Relaxed structures: P63/mmc Tc(10-11) on Pbca HfO2(010)

4 cells of Tc(10-11) on 2 of HfO2(010), with [1-210] along [001]; the film is strained by +1.2% and −4.6% in the plane and +2.3% along its normal. The learned potential PET-MAD placed the film on the substrate, for up to three pairs of terminations. DFT then relaxed up to 6 Å on each side of the interface, with the rest of the substrate held and the rest of the film rigid, and the same atoms of each slab alone.

The interface (Hf32O64Tc48), relaxed in r2SCAN+rVV10:
144
Lattice="0 5.2138 0 -10.074 0 0 0 0 44.8" pbc="T T F"
O -8.017 3.417 6.592
O -2.98 3.417 6.592
O -5.501 4.408 6.595
O -0.464 4.408 6.595
Hf -6.383 2.945 7.6
Hf -1.346 2.945 7.6
Hf -8.902 4.876 7.599
Hf -3.865 4.876 7.599
O -7.588 1.197 8.407
O -2.551 1.197 8.407
O -5.07 1.41 8.408
O -0.033 1.41 8.408
O -10.036 3.901 9.021
O -7.517 3.921 9.02
O -4.999 3.901 9.021
O -2.48 3.921 9.02
Hf -6.284 0.232 9.855
Hf -1.247 0.232 9.855
Hf -8.803 2.375 9.856
Hf -3.766 2.375 9.856
O -9.44 0.657 10.798
O -4.403 0.657 10.798
O -6.922 1.951 10.8
O -1.885 1.951 10.8
O -9.419 3.249 11.614
O -4.382 3.249 11.614
O -6.901 4.573 11.614
O -1.864 4.573 11.614
Hf -6.267 2.79 12.555
Hf -1.23 2.79 12.555
Hf -8.786 5.031 12.555
Hf -3.749 5.031 12.555
O -5.049 1.242 13.469
O -0.012 1.242 13.469
O -7.568 1.365 13.469
O -2.531 1.365 13.469
O -7.543 3.849 13.938
O -2.506 3.849 13.938
O -10.062 3.972 13.938
O -5.025 3.972 13.938
Hf -6.325 0.183 14.852
Hf -1.288 0.183 14.852
Hf -8.844 2.424 14.852
Hf -3.807 2.424 14.852
O -8.218 0.645 15.786
O -3.181 0.645 15.786
O -5.699 1.962 15.786
O -0.662 1.962 15.786
O -8.218 3.252 16.605
O -3.181 3.252 16.605
O -5.699 4.569 16.605
O -0.662 4.569 16.605
Hf -6.325 2.79 17.539
Hf -1.288 2.79 17.539
Hf -8.844 5.031 17.539
Hf -3.807 5.031 17.539
O -7.543 1.242 18.453
O -2.506 1.242 18.453
O -10.062 1.365 18.453
O -5.025 1.365 18.453
O -5.049 3.849 18.922
O -0.012 3.849 18.922
O -7.568 3.972 18.922
O -2.531 3.972 18.922
Hf -6.267 0.183 19.835
Hf -1.23 0.183 19.835
Hf -8.786 2.424 19.835
Hf -3.749 2.424 19.835
O -9.416 0.65 20.774
O -4.374 0.648 20.777
O -6.888 1.963 20.768
O -1.855 1.956 20.776
O -9.402 3.252 21.59
O -4.372 3.264 21.579
O -6.897 4.57 21.593
O -1.852 4.557 21.589
Hf -6.251 2.796 22.515
Hf -1.217 2.779 22.538
Hf -8.795 5.041 22.523
Hf -3.723 5.039 22.529
O -5.001 1.274 23.444
O -7.534 1.364 23.442
O -10.04 1.259 23.477
O -2.48 1.348 23.453
O -2.5 3.85 23.936
O -7.555 3.873 23.936
O -5.028 3.965 23.893
O 0 3.986 23.897
Hf -6.319 0.175 24.774
Hf -3.768 2.432 24.847
Hf -8.833 2.459 24.825
Hf -1.29 0.146 24.903
O -3.143 0.665 25.751
O -5.509 1.781 25.83
O -0.559 1.981 25.769
O -8.014 0.901 25.926
Tc -4.84 0.019 27.154
Tc -0.222 3.587 27.285
Tc -9.988 0.842 27.393
Tc -5.131 2.903 27.463
Tc -7.599 4.85 27.573
Tc -2.66 3.638 27.72
Tc -2.584 1.097 27.758
Tc -7.807 2.355 27.758
Tc -6.224 1.008 29.364
Tc -1.145 2.335 29.533
Tc -1.185 4.968 29.48
Tc -6.276 3.613 29.581
Tc -8.933 3.663 29.631
Tc -3.887 4.971 29.636
Tc -8.88 1.025 29.758
Tc -3.875 2.365 29.773
Tc -2.349 1.046 31.572
Tc -7.388 2.337 31.583
Tc -2.339 3.667 31.584
Tc -7.371 4.957 31.591
Tc -5.053 1.046 31.808
Tc -10.073 2.35 31.852
Tc -4.997 3.663 31.887
Tc -10.071 4.953 31.864
Tc -8.558 1.041 33.677
Tc -3.521 2.345 33.677
Tc -8.558 3.648 33.677
Tc -3.521 4.952 33.677
Tc -1.155 1.042 33.998
Tc -6.192 2.346 33.998
Tc -1.155 3.649 33.998
Tc -6.192 4.953 33.998
Tc -4.664 1.044 35.868
Tc -9.701 2.347 35.868
Tc -4.664 3.65 35.868
Tc -9.701 4.954 35.868
Tc -7.385 1.045 36.083
Tc -2.348 2.349 36.083
Tc -7.385 3.652 36.083
Tc -2.348 4.956 36.083
Tc -0.846 1.042 37.906
Tc -5.883 2.346 37.906
Tc -0.846 3.649 37.906
Tc -5.883 4.953 37.906
Tc -3.506 1.037 38.192
Tc -8.543 2.341 38.192
Tc -3.506 3.644 38.192
Tc -8.543 4.948 38.192

The strained slab of P63/mmc Tc(10-11) alone (Tc48), relaxed in r2SCAN+rVV10:
48
Lattice="0 5.2138 0 -10.074 0 0 0 0 24" pbc="T T F"
Tc -0.189 1.045 6.62
Tc -5.191 4.947 6.63
Tc -4.934 2.396 6.691
Tc -9.942 3.616 6.701
Tc -2.763 1.002 6.93
Tc -7.495 2.319 6.854
Tc -2.422 3.671 6.851
Tc -7.778 5.015 6.927
Tc -6.123 1.036 8.738
Tc -1.17 2.337 8.715
Tc -6.223 3.661 8.708
Tc -1.097 4.971 8.733
Tc -8.876 1.073 8.864
Tc -3.845 4.926 8.878
Tc -3.846 2.369 8.955
Tc -8.888 3.642 8.97
Tc -2.294 1.042 10.809
Tc -7.314 2.348 10.833
Tc -2.276 3.655 10.836
Tc -7.332 4.964 10.81
Tc -4.97 1.039 11.069
Tc -10.04 2.354 11.078
Tc -5.011 3.651 11.077
Tc -10.016 4.965 11.069
Tc -8.517 1.046 12.904
Tc -3.48 2.35 12.904
Tc -8.517 3.653 12.904
Tc -3.48 4.957 12.904
Tc -1.113 1.048 13.225
Tc -6.15 2.351 13.225
Tc -1.113 3.655 13.225
Tc -6.15 4.958 13.225
Tc -4.622 1.049 15.095
Tc -9.659 2.352 15.095
Tc -4.622 3.656 15.095
Tc -9.659 4.959 15.095
Tc -7.344 1.05 15.31
Tc -2.307 2.354 15.31
Tc -7.344 3.657 15.31
Tc -2.307 4.961 15.31
Tc -0.804 1.047 17.133
Tc -5.841 2.351 17.133
Tc -0.804 3.654 17.133
Tc -5.841 4.958 17.133
Tc -3.464 1.042 17.419
Tc -8.501 2.346 17.419
Tc -3.464 3.649 17.419
Tc -8.501 4.953 17.419
